Relaxed surfaces of SrCu2O2 (I41/amd)

Miller indices refer to the conventional cell with roughly a = 5.5 Å, c = 9.8 Å. A slab's termination, or an adsorbate's site, needn't be the most stable one. Unless it was free, the lattice is the bulk crystal's, which may come from another functional.

A (100) slab (16 Cu, 16 O and 8 Sr atoms), relaxed in r2SCAN:
40
Lattice="5.4596 0 0 0 9.7948 0 0 0 26.3191" pbc="T T F"
Cu 4.095 3.023 8.595
O 4.095 1.2 9.004
Cu 2.733 4.932 9.028
Cu 5.457 4.932 9.028
O 1.365 8.716 9.043
Sr 1.365 1.273 9.093
Sr 4.095 8.515 9.072
O 1.365 3.747 9.208
O 4.095 6.117 9.194
Cu 1.365 7.408 10.288
Cu 4.095 2.025 10.752
O 1.365 6.107 11.614
O 1.365 1.192 11.745
Cu 0.002 9.748 11.749
Cu 2.728 9.748 11.749
Sr 1.365 3.652 11.83
Sr 4.095 6.046 11.778
O 4.095 8.515 11.77
O 4.095 3.54 11.89
Cu 1.365 7.319 12.987
Cu 4.095 2.422 13.332
O 1.365 8.438 14.429
Sr 1.365 1.148 14.541
O 1.365 3.618 14.549
Sr 4.095 8.55 14.489
Cu 2.732 4.851 14.57
Cu 5.458 4.851 14.57
O 4.095 6.089 14.574
O 4.095 1.21 14.706
Cu 1.365 6.922 15.567
Cu 4.095 2.51 16.031
O 1.365 1.22 17.125
O 4.095 8.644 17.111
Sr 1.365 3.618 17.247
Sr 4.095 6.17 17.226
Cu 0.003 0.035 17.291
Cu 2.727 0.035 17.291
O 4.095 3.818 17.276
O 1.365 6.098 17.315
Cu 1.365 7.921 17.724

A (100) slab (16 Cu, 16 O and 8 Sr atoms), relaxed in r2SCAN with the first 20 atoms held:
40
Lattice="5.4596 0 0 0 9.7948 0 0 0 24.9542" pbc="T T F"
Cu 4.095 2.449 10.43
Cu 1.365 7.346 10.43
Cu 0 0 11.795
Cu 2.73 0 11.795
O 1.365 1.223 11.795
Sr 1.365 3.673 11.795
O 4.095 3.672 11.795
O 1.365 6.123 11.795
Sr 4.095 6.122 11.795
O 4.095 8.572 11.795
Cu 4.095 2.449 13.16
Cu 1.365 7.346 13.16
Sr 1.365 1.224 14.524
O 4.095 1.225 14.524
O 1.365 3.674 14.524
Cu 0 4.897 14.524
Cu 2.73 4.897 14.524
O 4.095 6.121 14.524
O 1.365 8.569 14.524
Sr 4.095 8.57 14.524
Cu 4.095 2.975 8.152
Cu 1.365 6.819 8.152
Cu 0 4.897 8.798
Cu 2.73 4.897 8.798
O 4.095 1.247 8.941
O 1.365 8.548 8.941
O 1.365 3.692 9.023
O 4.095 6.103 9.023
Sr 1.365 1.251 9.146
Sr 4.095 8.544 9.146
Cu 4.095 2.508 15.89
Cu 1.365 7.287 15.89
O 1.365 1.189 17.036
O 4.095 8.606 17.036
Cu 0 0 17.175
Cu 2.73 0 17.175
Sr 1.365 3.626 17.236
O 4.095 3.784 17.16
O 1.365 6.011 17.16
Sr 4.095 6.169 17.236

A (103) slab (32 Cu, 32 O and 16 Sr atoms), relaxed in r2SCAN:
80
Lattice="9.9248 0 0 3.0033 10.498 0 0 0 26.6084" pbc="T T F"
O 8.424 4.773 8.3
O 9.735 10.304 8.37
Cu 6.283 1.646 8.495
Sr 1.162 1.223 8.786
O 2.102 3.567 8.813
Sr 2.527 6.373 8.798
O 3.425 8.822 8.764
Cu 3.849 3.244 9.092
Cu 8.819 3.285 9.217
Cu 9.491 5.88 9.201
Cu 5.098 8.358 9.231
Cu 10.22 8.719 9.233
O 5.633 3.138 9.286
Sr 6.391 5.454 9.255
Cu 8.116 0.505 9.425
Sr 7.507 10.18 9.51
O 6.801 7.901 9.614
O 10.491 7.116 10.097
O 9.223 1.766 10.163
Cu 1.522 3.824 10.541
Cu 2.876 9.133 10.49
O 2.422 0.692 10.75
O 3.728 6.008 10.809
Sr 6.512 2.464 11.538
O 7.277 5.01 11.537
Sr 8.058 7.541 11.611
O 8.763 10.243 11.556
Cu 3.358 1.88 11.796
Cu 4.042 4.494 11.803
Cu 9.029 4.518 11.811
Cu 4.771 7.128 11.825
Cu 5.54 9.722 11.858
Cu 10.521 9.803 11.855
O 10.745 4.055 12.231
O 12.251 9.331 12.25
Sr 11.522 6.665 12.284
Sr 9.993 1.381 12.365
O 4.332 3.014 12.884
O 5.749 8.241 12.923
Cu 6.8 5.158 13.299
Cu 8.286 10.401 13.31
O 7.751 2.047 13.724
O 9.337 7.318 13.685
Sr 2.09 3.681 14.243
Sr 3.565 8.894 14.324
O 1.338 1.006 14.377
O 2.835 6.229 14.359
Cu 9.547 5.837 14.75
Cu 3.054 0.543 14.797
Cu 8.042 0.567 14.805
Cu 8.725 3.181 14.813
Cu 4.566 5.756 14.754
Cu 10.315 8.431 14.784
Sr 7.028 8.019 14.998
O 4.806 0.051 15.072
Sr 5.571 2.597 15.07
O 6.324 5.316 15.052
O 11.359 9.551 15.799
O 9.661 4.369 15.858
Cu 0.636 1.238 16.067
Cu 2.286 6.426 16.118
O 2.86 3.295 16.445
O 4.596 8.443 16.512
O 8.286 7.658 16.994
Sr 7.58 5.379 17.098
Cu 3.967 4.556 17.183
O 6.45 1.923 17.322
Cu 3.264 1.777 17.392
Cu 4.866 6.84 17.375
Cu 9.989 7.201 17.377
Cu 5.595 9.679 17.408
Sr 8.695 10.105 17.354
Cu 8.234 1.817 17.517
O 9.981 1.494 17.795
Sr 10.921 3.838 17.822
O 11.662 6.737 17.844
Sr 2.635 9.186 17.811
Cu 5.801 3.415 18.114
O 5.352 5.255 18.238
O 3.659 0.288 18.308
